Relaxed structures from a DFT study of interstitial C near the interface of SiO2 on the polar faces of 4H-SiC

They can include metastable forms and reference structures, such as a clean host or a free molecule. Learned potentials proposed many of the starting structures, and made any amorphous part.

A periodic cell (C92H8O63Si120, charge -3, net moment 1 μB), relaxed in r2SCAN:
283
Lattice="11.0972 0 0 -0.4268 11.089 0 -0.8096 0.6209 25.9901" pbc="T T T"
C 7.98 1.038 0.748
C 4.932 1.637 0.683
C 10.07 3.053 0.746
C 1.241 5.261 0.733
C 6.172 6.842 0.732
C 3.184 7.604 0.704
C 8.274 9.018 0.682
C 10.857 0.1 0.758
C 1.934 2.327 0.82
C 7.068 3.885 0.784
C 4.077 4.616 0.775
C 9.281 6.042 0.775
C 0.223 8.285 0.797
C 5.315 9.806 0.801
C 2.325 10.533 0.792
Si 6.605 2.175 1.341
Si 3.649 2.9 1.333
Si 0.692 3.586 1.349
Si 5.754 5.106 1.319
Si -0.08 6.525 1.346
Si 7.888 7.292 1.311
Si 4.895 8.07 1.344
Si 7.045 10.312 1.274
Si 1.477 0.632 1.399
Si 8.786 4.307 1.357
Si 2.856 5.856 1.374
Si 1.929 8.8 1.379
Si 9.998 9.477 1.353
Si 4.044 11.037 1.365
Si 9.665 1.37 1.477
C 6.619 2.141 3.245
C 5.779 5.097 3.247
C 7.917 7.297 3.218
C 4.912 8.056 3.246
C 10.023 9.503 3.249
C 7.059 10.3 3.2
C 1.486 0.641 3.286
C 9.632 1.383 3.324
C 3.64 2.865 3.251
C 0.657 3.594 3.265
C 8.776 4.343 3.25
C 2.81 5.846 3.281
C -0.162 6.543 3.25
C 1.927 8.787 3.271
C 4.055 11.019 3.259
Si 6.629 8.551 3.831
Si 6.192 0.419 3.863
Si 3.203 1.154 3.886
Si 0.24 1.888 3.92
Si 8.326 2.625 3.881
Si 5.339 3.377 3.869
Si 2.371 4.109 3.87
Si 10.487 4.83 3.874
Si 7.479 5.577 3.857
Si 4.507 6.327 3.883
Si 1.527 7.057 3.89
Si 9.626 7.772 3.854
Si 3.635 9.289 3.878
Si 0.638 10.006 3.888
Si 8.755 10.741 3.887
C 6.623 8.552 5.744
C 6.192 0.408 5.766
C 3.203 1.147 5.789
C 0.222 1.884 5.806
C 8.322 2.623 5.776
C 5.34 3.368 5.775
C 2.361 4.105 5.78
C 10.469 4.837 5.773
C 7.479 5.583 5.761
C 4.495 6.332 5.782
C 1.508 7.064 5.785
C 9.614 7.79 5.759
C 3.632 9.288 5.781
C 0.64 10.014 5.787
C 8.75 10.747 5.78
Si 1.498 0.652 6.411
Si 9.602 1.388 6.394
Si 6.612 2.13 6.392
Si 3.636 2.873 6.403
Si 0.655 3.614 6.4
Si 8.757 4.351 6.383
Si 5.767 5.096 6.386
Si 2.786 5.833 6.4
Si -0.199 6.565 6.384
Si 7.898 7.313 6.368
Si 4.916 8.058 6.387
Si 1.925 8.787 6.403
Si 10.032 9.515 6.394
Si 7.04 10.268 6.394
Si 4.059 11.011 6.404
C 1.495 0.66 8.299
C 9.595 1.391 8.276
C 6.605 2.126 8.281
C 3.634 2.873 8.299
C 0.65 3.618 8.285
C 8.748 4.35 8.268
C 5.754 5.1 8.273
C 2.774 5.837 8.295
C -0.207 6.572 8.266
C 7.886 7.324 8.253
C 4.908 8.063 8.28
C 1.921 8.792 8.295
C 10.029 9.525 8.283
C 7.033 10.276 8.289
C 4.055 11.016 8.303
Si 7.891 0.914 8.929
Si 1.927 2.39 8.929
Si 10.04 3.11 8.894
Si 7.023 3.853 8.88
Si 4.048 4.6 8.922
Si 1.064 5.342 8.923
Si 9.174 6.096 8.865
Si 6.182 6.828 8.9
Si 3.205 7.563 8.923
Si 0.21 8.29 8.915
Si 8.314 9.044 8.905
Si 5.328 9.781 8.931
Si 2.348 10.518 8.926
Si -0.647 11.257 8.912
Si 4.907 1.648 8.957
C 7.005 3.851 10.741
C 9.162 6.106 10.724
C 7.888 0.923 10.835
C 1.924 2.397 10.822
C 10.039 3.109 10.767
C 4.037 4.605 10.814
C 1.055 5.342 10.823
C 6.17 6.835 10.791
C 3.201 7.571 10.823
C 0.2 8.283 10.81
C 8.307 9.055 10.79
C 5.321 9.786 10.832
C 2.339 10.521 10.812
C -0.651 11.265 10.797
C 4.905 1.65 10.888
Si 8.725 4.367 11.261
Si 1.481 0.672 11.417
Si 5.762 5.097 11.397
Si 2.767 5.845 11.443
Si -0.255 6.545 11.441
Si 7.884 7.315 11.397
Si 1.905 8.797 11.43
Si 10.022 9.537 11.406
Si 7.031 10.284 11.445
Si 9.6 1.41 11.464
Si 6.632 2.165 11.502
Si 3.614 2.897 11.499
Si 0.625 3.613 11.453
Si 4.906 8.064 11.468
Si 4.033 10.998 11.489
C 8.69 4.392 13.017
C 5.755 5.098 13.243
C 1.48 0.676 13.273
C 0.614 3.61 13.347
C 2.772 5.872 13.334
C -0.287 6.509 13.349
C 7.885 7.333 13.257
C 1.881 8.798 13.304
C 10.023 9.542 13.275
C 7.017 10.296 13.329
C 9.604 1.411 13.386
C 6.652 2.18 13.447
C 4.907 8.068 13.408
C 4.02 10.982 13.405
C 3.603 2.917 13.453
Si 7.519 5.551 13.891
Si 4.522 6.309 13.907
Si 1.414 7.072 13.898
Si 9.584 7.8 13.865
Si 0.618 10.046 13.889
Si 8.738 10.771 13.916
Si 6.167 0.436 13.977
Si 3.164 1.151 13.957
Si 0.214 1.892 13.994
Si 8.464 2.844 14.014
Si 5.364 3.429 13.97
Si 2.263 4.191 13.982
Si 10.251 4.705 13.96
Si 6.65 8.552 13.952
Si 3.552 9.224 14.047
C 9.365 3.819 15.333
H 1.29 7.161 15.345
O 4.716 6.194 15.545
O 9.507 7.96 15.498
O 0.677 10.207 15.54
O 2.961 1.027 15.592
O 5.476 3.653 15.606
O 2 4.507 15.584
O 6.949 8.594 15.591
O 8.724 10.529 15.557
O 5.583 11.458 15.593
O 0.43 1.651 15.652
O 3.323 8.96 15.677
Si 8.446 9.022 16.125
Si 1.53 0.551 16.212
H 9.679 3.616 16.345
Si 5.156 4.959 16.509
Si 2.358 5.154 17.024
Si 6.131 0.746 17.142
H 10.296 1.703 17.094
O 2.395 6.772 17.102
Si 3.019 8.272 17.134
O 7.352 1.784 17.285
O 3.833 4.605 17.389
O 4.793 1.481 17.697
O 6.202 5.355 17.669
O 8.66 8.983 17.7
O 1.63 0.444 17.816
O 4.446 8.224 17.883
O 5.971 10.436 17.927
O 9.897 1.495 17.951
O 1.367 4.538 18.133
O 1.998 9.123 18.068
Si 8.495 2.156 18.362
O 8.605 3.773 18.489
O 8.837 6.495 18.664
Si 5.489 9.111 18.727
Si 8.305 8.003 18.931
Si 1.407 10.359 18.942
Si 4.457 2.253 19.087
O 6.698 8.108 19.097
O 2.896 2.629 19.191
Si 5.791 5.074 19.251
O 5.398 3.514 19.363
Si 8.602 5.083 19.44
Si 1.749 3.724 19.493
O -0.034 10.103 19.613
H 4.745 5.959 19.748
O 8.012 1.475 19.753
O 0.405 2.97 19.996
O 7.143 5.241 20.13
O 4.804 9.613 20.094
O 4.872 1.211 20.238
O 9.005 8.592 20.241
O 2.431 10.688 20.176
O 2.259 4.783 20.61
O 9.724 4.861 20.566
Si 3.97 10.844 20.721
Si 9.998 9.742 20.783
Si -0.572 3.576 21.157
Si 8.541 1.203 21.255
O 9.088 10.995 21.256
O 9.462 2.477 21.648
O 0.786 6.725 21.614
Si 1.542 5.321 21.99
O -0.301 9.12 22.028
O 7.24 1.046 22.221
O 0.42 4.143 22.287
O 4.379 10.879 22.285
Si 0.015 7.672 22.681
O 9.653 6.962 23.005
Si 5.942 0.614 23.137
O 2.558 5.625 23.152
O 5.188 1.851 23.858
O 8.702 4.448 24.032
O 0.963 7.948 23.963
Si 9.525 5.88 24.217
O 9.753 2.032 24.284
O 3.877 8.222 24.283
O 6.553 8.235 24.314
O 8.609 10.412 24.316
O 6.069 10.72 24.292
O 2.66 1.396 24.353
O 3.422 3.763 24.428
O -0.002 5.533 24.398
O 2.267 9.956 24.404
O -0.042 11.2 24.359
O 4.729 5.906 24.503
Si 3.921 2.319 24.788
Si 2.905 5.296 24.801
Si 5.176 7.403 24.84
Si 2.327 8.368 24.791
Si 7.207 9.678 24.812
Si 1.469 11.209 24.935
Si 9.593 11.622 24.879
Si 8.793 3.133 25.016
O 7.466 2.124 25.334
C 1.028 5.546 25.347
O 8.694 6.739 25.324
H 1.1 2.973 25.714
H 6.206 4.531 25.678
H -0.569 8.891 25.69
H 4.443 10.412 25.7

A periodic cell (C92H8O63Si120, charge -2), relaxed in r2SCAN:
283
Lattice="11.0972 0 0 -0.4268 11.089 0 -0.8096 0.6209 25.9901" pbc="T T T"
C 4.079 4.658 0.511
C 4.931 1.634 0.645
C 3.176 7.619 0.628
C 7.957 1.028 0.736
C 1.889 2.38 0.748
C 6.171 6.867 0.707
C 8.275 9.029 0.7
C 10.851 0.115 0.763
C 10.003 3.052 0.773
C 7.039 3.885 0.782
C 1.025 5.326 0.764
C 9.191 6.057 0.814
C 0.179 8.292 0.788
C 5.303 9.816 0.787
C 2.317 10.553 0.76
Si 3.623 2.919 1.218
Si 2.76 5.852 1.215
Si 6.597 2.173 1.344
Si 0.612 3.603 1.332
Si 5.744 5.128 1.289
Si 4.88 8.081 1.329
Si 1.893 8.803 1.339
Si 7.032 10.321 1.274
Si 1.463 0.669 1.374
Si 8.741 4.311 1.398
Si -0.19 6.572 1.421
Si 7.865 7.317 1.355
Si 9.986 9.498 1.37
Si 4.032 11.043 1.36
Si 9.629 1.369 1.491
C 6.593 2.148 3.235
C 3.621 2.896 3.156
C 5.737 5.11 3.197
C 2.768 5.845 3.156
C 7.876 7.317 3.237
C 4.88 8.065 3.218
C 1.903 8.8 3.229
C 7.034 10.307 3.195
C 4.035 11.03 3.241
C 1.468 0.665 3.256
C 9.601 1.382 3.328
C 0.617 3.602 3.251
C 8.738 4.349 3.269
C -0.227 6.566 3.286
C 10.001 9.514 3.255
Si 3.183 1.177 3.845
Si 5.307 3.386 3.835
Si 2.34 4.121 3.81
Si 4.454 6.331 3.833
Si 1.496 7.061 3.835
Si 6.593 8.564 3.833
Si 6.17 0.425 3.854
Si 0.209 1.895 3.913
Si 8.3 2.627 3.882
Si 10.448 4.836 3.882
Si 7.444 5.588 3.851
Si 9.584 7.792 3.884
Si 3.604 9.298 3.858
Si 0.619 10.022 3.872
Si 8.729 10.744 3.892
C 5.31 3.368 5.743
C 2.336 4.107 5.734
C 7.441 5.582 5.748
C 4.456 6.332 5.738
C 1.489 7.059 5.747
C 6.586 8.551 5.738
C 6.167 0.404 5.753
C 3.18 1.159 5.757
C 0.196 1.878 5.795
C 8.295 2.615 5.771
C 10.443 4.834 5.771
C 9.582 7.796 5.772
C 3.605 9.289 5.759
C 0.618 10.014 5.772
C 8.72 10.739 5.779
Si 1.475 0.654 6.398
Si 9.579 1.379 6.383
Si 6.582 2.127 6.372
Si 3.608 2.882 6.381
Si 0.636 3.612 6.374
Si 8.728 4.349 6.368
Si 5.728 5.099 6.361
Si 2.76 5.828 6.374
Si -0.22 6.565 6.366
Si 7.863 7.315 6.361
Si 4.883 8.053 6.37
Si 1.903 8.784 6.381
Si 10.007 9.52 6.396
Si 7.013 10.264 6.39
Si 4.032 11.014 6.383
C 7.859 7.326 8.244
C 1.478 0.664 8.295
C 9.573 1.384 8.263
C 6.577 2.121 8.262
C 3.611 2.879 8.287
C 0.64 3.62 8.263
C 8.728 4.349 8.253
C 5.726 5.104 8.251
C 2.756 5.835 8.281
C -0.215 6.575 8.251
C 4.883 8.059 8.272
C 1.904 8.791 8.28
C 10.009 9.528 8.287
C 7.011 10.274 8.29
C 4.033 11.013 8.286
Si 6.991 3.851 8.839
Si 9.159 6.107 8.826
Si 7.87 0.914 8.916
Si 4.879 1.645 8.934
Si 1.909 2.394 8.922
Si 10.034 3.101 8.851
Si 4.031 4.602 8.912
Si 1.05 5.341 8.909
Si 6.161 6.825 8.889
Si 3.183 7.561 8.914
Si 0.197 8.294 8.9
Si 8.294 9.041 8.902
Si 5.306 9.78 8.921
Si 2.329 10.518 8.912
Si -0.666 11.26 8.905
C 10.047 3.093 10.718
C 6.982 3.846 10.696
C 9.158 6.115 10.682
C 7.874 0.92 10.834
C 1.904 2.406 10.834
C 4.035 4.607 10.826
C 1.048 5.341 10.824
C 6.162 6.828 10.793
C 3.189 7.567 10.825
C 0.191 8.294 10.796
C 8.292 9.044 10.803
C 5.306 9.783 10.832
C 2.324 10.521 10.808
C -0.671 11.272 10.805
C 4.878 1.647 10.869
Si 8.728 4.351 11.111
Si 1.47 0.672 11.412
Si 5.767 5.088 11.394
Si -0.262 6.559 11.4
Si 7.879 7.296 11.393
Si 1.894 8.796 11.423
Si 10.01 9.539 11.401
Si 7.016 10.277 11.444
Si 9.583 1.423 11.456
Si 6.601 2.161 11.455
Si 3.599 2.895 11.497
Si 0.6 3.618 11.455
Si 2.76 5.843 11.45
Si 4.896 8.059 11.465
Si 4.017 10.995 11.481
C 8.734 4.331 12.839
C 1.471 0.67 13.274
C 5.81 5.074 13.28
C -0.291 6.527 13.307
C 7.896 7.265 13.294
C 1.873 8.79 13.303
C 10.011 9.553 13.276
C 7.016 10.271 13.338
C 9.58 1.445 13.443
C 6.614 2.169 13.398
C 0.56 3.617 13.413
C 2.78 5.854 13.358
C 4.913 8.049 13.415
C 4.014 10.973 13.408
C 3.58 2.912 13.463
Si 7.631 5.432 13.81
Si 8.351 2.871 13.898
Si 10.192 4.786 13.863
Si 4.548 6.292 13.927
Si 1.416 7.064 13.898
Si 9.591 7.808 13.854
Si 0.612 10.038 13.893
Si 8.725 10.77 13.94
Si 6.163 0.418 13.968
Si 3.157 1.14 13.965
Si 0.221 1.867 13.999
Si 5.34 3.407 13.968
Si 2.247 4.187 14.025
Si 6.656 8.518 13.971
Si 3.551 9.211 14.038
C 8.715 4.4 15.164
H 1.257 7.134 15.345
O 9.531 7.939 15.49
O 0.665 10.204 15.544
O 6.047 0.406 15.587
O 2.951 1.02 15.602
O 5.492 3.619 15.607
O 2.005 4.475 15.639
O 4.777 6.162 15.562
O 6.978 8.554 15.609
O 8.726 10.51 15.576
O 0.424 1.654 15.666
O 3.323 8.941 15.664
Si 8.477 8.997 16.139
Si 1.525 0.539 16.23
H 8.696 4.441 16.25
Si 5.171 4.912 16.528
Si 6.202 0.728 17.145
H 10.375 1.726 17.082
Si 2.382 5.128 17.075
O 2.426 6.745 17.097
Si 3.065 8.24 17.119
O 7.418 1.774 17.313
O 3.862 4.577 17.418
O 4.859 1.427 17.736
O 6.262 5.281 17.658
O 8.737 8.94 17.708
O 4.521 8.172 17.807
O 1.212 11.492 17.832
O 9.978 1.485 17.931
O 6.068 10.391 17.874
O 2.072 9.095 18.073
O 1.437 4.541 18.24
Si 8.583 2.13 18.378
O 8.71 3.752 18.499
O 8.926 6.456 18.689
Si 5.562 9.058 18.654
Si 8.374 7.963 18.941
Si 1.459 10.315 18.95
Si 4.524 2.206 19.125
O 6.761 8.052 19.055
O 2.965 2.594 19.222
Si 5.872 5.023 19.254
O 5.472 3.466 19.383
Si 8.697 5.047 19.479
Si 1.835 3.691 19.581
H 4.829 5.919 19.74
O 0.043 10.004 19.651
O 8.134 1.434 19.768
O 4.843 9.559 19.997
O 0.49 2.941 20.088
O 7.222 5.196 20.132
O 2.489 10.655 20.176
O 4.934 1.166 20.282
O 9.039 8.555 20.27
O 9.805 4.831 20.62
O 2.365 4.69 20.742
Si 4.04 10.769 20.688
Si 10.073 9.664 20.825
Si -0.489 3.557 21.243
Si 8.653 1.152 21.273
O 9.213 10.953 21.292
O 9.539 2.442 21.694
O 0.974 6.666 21.745
Si 1.684 5.252 22.141
O -0.254 9.005 22.076
O 7.332 0.943 22.202
O 4.504 10.695 22.234
O 0.493 4.126 22.394
Si 0.148 7.6 22.771
O 2.92 5.617 23.116
Si 5.607 11.557 23.084
O 9.882 6.802 23.182
O 5.214 1.631 23.814
O 8.712 4.427 24.043
O 1.124 7.936 24.024
O 3.976 3.705 24.24
O 9.759 2.037 24.312
O 3.928 8.134 24.273
O 6.658 8.274 24.268
O 2.392 10.092 24.342
O 8.687 10.399 24.324
O 6.143 10.678 24.312
O -0.006 11.225 24.335
O 2.627 1.54 24.354
Si 9.519 5.834 24.447
O 5.131 5.958 24.362
Si 3.637 5.228 24.54
O 1.062 5.305 24.6
Si 4.048 2.216 24.759
Si 5.331 7.493 24.833
Si 2.434 8.531 24.77
Si 7.301 9.688 24.841
Si 1.497 11.293 24.911
Si 9.63 11.635 24.893
Si 8.773 3.124 25.034
O 7.436 2.124 25.322
C 0.024 5.585 25.319
O 8.462 6.707 25.348
H 1.011 3.01 25.642
H 6.257 4.505 25.678
H -0.654 8.869 25.683
H 4.457 10.446 25.685

A periodic cell (C92H8O63Si120, charge -2), relaxed in r2SCAN:
283
Lattice="11.0972 0 0 -0.4268 11.089 0 -0.8096 0.6209 25.9901" pbc="T T T"
C 7.984 1.034 0.744
C 4.935 1.632 0.68
C 10.074 3.048 0.742
C 1.243 5.257 0.73
C 6.176 6.838 0.731
C 3.189 7.601 0.696
C 8.28 9.013 0.679
C 10.862 0.095 0.756
C 1.938 2.322 0.819
C 7.072 3.881 0.781
C 4.082 4.611 0.773
C 9.285 6.037 0.773
C 0.227 8.28 0.793
C 5.319 9.802 0.798
C 2.329 10.528 0.788
Si 6.608 2.171 1.335
Si 3.653 2.895 1.33
Si 0.695 3.581 1.344
Si 5.758 5.101 1.314
Si -0.075 6.52 1.342
Si 7.893 7.287 1.307
Si 4.899 8.066 1.339
Si 10.002 9.472 1.348
Si 7.05 10.308 1.267
Si 1.481 0.627 1.396
Si 8.79 4.302 1.352
Si 2.859 5.853 1.365
Si 1.933 8.796 1.374
Si 4.047 11.032 1.361
Si 9.67 1.365 1.472
C 6.623 2.135 3.242
C 3.644 2.859 3.25
C 8.78 4.338 3.247
C 5.783 5.092 3.245
C -0.158 6.538 3.248
C 7.921 7.292 3.216
C 4.915 8.051 3.243
C 10.027 9.497 3.247
C 7.062 10.294 3.195
C 1.49 0.635 3.286
C 9.636 1.377 3.32
C 0.662 3.588 3.263
C 2.814 5.842 3.276
C 1.931 8.782 3.269
C 4.059 11.014 3.258
Si 7.483 5.571 3.849
Si 9.63 7.766 3.848
Si 6.632 8.546 3.824
Si 6.196 0.413 3.856
Si 3.206 1.149 3.882
Si 0.245 1.882 3.913
Si 8.33 2.619 3.873
Si 5.342 3.372 3.863
Si 2.376 4.104 3.862
Si 10.492 4.824 3.866
Si 4.511 6.322 3.876
Si 1.533 7.052 3.883
Si 3.639 9.283 3.872
Si 0.642 10 3.884
Si 8.759 10.734 3.879
C 6.625 8.546 5.741
C 6.195 0.399 5.763
C 3.206 1.142 5.792
C 0.225 1.877 5.804
C 8.325 2.615 5.771
C 5.343 3.361 5.774
C 2.367 4.101 5.776
C 10.474 4.832 5.769
C 7.482 5.578 5.757
C 4.498 6.328 5.779
C 1.515 7.058 5.783
C 9.618 7.784 5.758
C 3.636 9.282 5.781
C 0.643 10.008 5.789
C 8.752 10.738 5.775
Si 1.501 0.647 6.408
Si 9.605 1.378 6.38
Si 6.615 2.12 6.379
Si 3.639 2.869 6.398
Si 0.663 3.609 6.385
Si 8.761 4.344 6.368
Si 5.769 5.093 6.374
Si 2.792 5.827 6.394
Si -0.192 6.559 6.372
Si 7.9 7.309 6.356
Si 4.92 8.052 6.382
Si 1.931 8.781 6.398
Si 10.034 9.509 6.39
Si 7.044 10.26 6.388
Si 4.062 11.004 6.398
C 7.886 7.32 8.246
C 1.497 0.657 8.307
C 9.596 1.378 8.265
C 6.605 2.113 8.273
C 3.636 2.872 8.305
C 0.66 3.615 8.273
C 8.753 4.343 8.259
C 5.755 5.098 8.265
C 2.781 5.832 8.301
C -0.196 6.569 8.259
C 4.912 8.056 8.285
C 1.927 8.788 8.296
C 10.029 9.521 8.288
C 7.037 10.268 8.294
C 4.058 11.008 8.304
Si 7.015 3.844 8.847
Si 9.181 6.101 8.833
Si 7.894 0.905 8.919
Si 4.905 1.64 8.945
Si 1.928 2.39 8.928
Si 10.056 3.094 8.855
Si 4.057 4.597 8.924
Si 1.07 5.336 8.914
Si 6.187 6.821 8.895
Si 3.21 7.559 8.922
Si 0.216 8.289 8.905
Si 8.316 9.034 8.906
Si 5.331 9.775 8.929
Si 2.351 10.513 8.922
Si -0.647 11.253 8.909
C 10.06 3.086 10.721
C 6.998 3.839 10.705
C 9.173 6.111 10.689
C 7.89 0.915 10.839
C 1.92 2.402 10.839
C 4.053 4.603 10.835
C 1.062 5.337 10.828
C 6.18 6.824 10.801
C 3.206 7.566 10.831
C 0.205 8.289 10.804
C 8.308 9.037 10.809
C 5.323 9.779 10.839
C 2.339 10.519 10.815
C -0.657 11.266 10.809
C 4.895 1.642 10.881
Si 8.744 4.346 11.115
Si 1.482 0.669 11.415
Si 5.784 5.086 11.401
Si 2.777 5.842 11.449
Si -0.248 6.555 11.406
Si 7.894 7.292 11.4
Si 1.908 8.796 11.428
Si 10.024 9.535 11.407
Si 7.032 10.273 11.449
Si 9.597 1.418 11.459
Si 6.618 2.156 11.466
Si 3.615 2.894 11.501
Si 0.613 3.614 11.454
Si 4.912 8.057 11.471
Si 4.032 10.991 11.487
C 8.744 4.333 12.841
C 1.479 0.674 13.274
C 5.821 5.079 13.288
C 2.79 5.861 13.348
C -0.282 6.531 13.314
C 7.906 7.267 13.301
C 1.882 8.796 13.307
C 10.02 9.554 13.281
C 7.024 10.275 13.34
C 9.588 1.448 13.442
C 6.623 2.172 13.411
C 0.568 3.62 13.402
C 4.919 8.055 13.418
C 4.019 10.976 13.409
C 3.59 2.916 13.464
Si 7.643 5.434 13.816
Si 8.362 2.874 13.901
Si 10.203 4.788 13.862
Si 4.553 6.3 13.926
Si 1.427 7.069 13.898
Si 9.599 7.813 13.869
Si 0.62 10.045 13.898
Si 8.731 10.774 13.942
Si 6.166 0.418 13.977
Si 3.163 1.145 13.968
Si 0.228 1.874 13.996
Si 5.348 3.413 13.98
Si 2.253 4.195 14.01
Si 6.66 8.523 13.971
Si 3.556 9.216 14.053
C 8.73 4.403 15.166
H 1.27 7.145 15.344
O 9.528 7.951 15.503
O 0.664 10.222 15.545
O 6.023 0.385 15.591
O 2.949 1.032 15.599
O 5.484 3.641 15.615
O 1.99 4.51 15.606
O 4.762 6.18 15.56
O 6.971 8.562 15.606
O 8.725 10.518 15.575
O 0.421 1.674 15.659
O 3.32 8.954 15.677
Si 8.464 9.01 16.144
Si 1.519 0.561 16.229
H 8.713 4.445 16.252
Si 5.14 4.932 16.535
Si 2.345 5.157 17.049
Si 6.15 0.749 17.147
H 10.341 1.757 17.122
O 2.4 6.773 17.1
Si 3.023 8.276 17.143
O 7.376 1.788 17.276
O 3.818 4.596 17.402
O 4.812 1.484 17.699
O 6.212 5.323 17.669
O 8.685 8.97 17.713
O 1.621 0.447 17.827
O 4.455 8.226 17.876
O 5.991 10.433 17.917
O 9.913 1.503 17.951
O 1.999 9.129 18.064
O 1.356 4.54 18.153
Si 8.512 2.16 18.366
O 8.63 3.784 18.454
O 8.844 6.485 18.66
Si 5.499 9.111 18.725
Si 8.316 7.994 18.946
Si 1.404 10.356 18.953
Si 4.462 2.245 19.094
O 6.707 8.101 19.088
O 2.901 2.626 19.179
Si 5.808 5.061 19.265
O 5.402 3.507 19.371
Si 8.624 5.074 19.444
Si 1.755 3.714 19.509
O -0.038 10.091 19.612
H 4.769 5.961 19.746
O 8.022 1.491 19.754
O 0.418 2.949 20.01
O 7.165 5.22 20.132
O 4.809 9.612 20.085
O 4.871 1.202 20.24
O 2.431 10.681 20.18
O 9.01 8.575 20.258
O 2.27 4.775 20.618
O 9.745 4.842 20.562
Si 3.971 10.835 20.728
Si 10.001 9.733 20.794
Si -0.556 3.56 21.172
O 9.084 10.987 21.247
Si 8.543 1.198 21.26
O 0.791 6.719 21.614
O 9.469 2.467 21.657
Si 1.551 5.319 21.998
O -0.291 9.118 22.034
O 7.238 1.039 22.216
O 0.434 4.135 22.295
O 4.384 10.866 22.286
Si 0.026 7.667 22.686
O 9.66 6.96 23.003
Si 5.945 0.605 23.14
O 2.567 5.631 23.156
O 5.187 1.841 23.855
O 8.711 4.444 24.028
O 0.978 7.944 23.964
Si 9.53 5.878 24.215
O 9.757 2.026 24.282
O 3.884 8.222 24.278
O 6.559 8.227 24.311
O 8.614 10.405 24.311
O 6.075 10.713 24.291
O 2.654 1.403 24.35
O 3.433 3.76 24.422
O 0.007 5.538 24.391
O 2.278 9.966 24.394
O -0.039 11.193 24.355
O 4.727 5.905 24.507
Si 3.924 2.314 24.785
Si 2.92 5.29 24.8
Si 5.181 7.402 24.839
Si 2.339 8.383 24.785
Si 7.214 9.67 24.809
Si 1.471 11.212 24.931
Si 9.597 11.616 24.876
Si 8.797 3.128 25.012
O 7.468 2.121 25.33
C 1.029 5.537 25.346
O 8.699 6.735 25.322
H 1.104 2.965 25.712
H 6.211 4.526 25.675
H -0.566 8.885 25.687
H 4.445 10.408 25.697
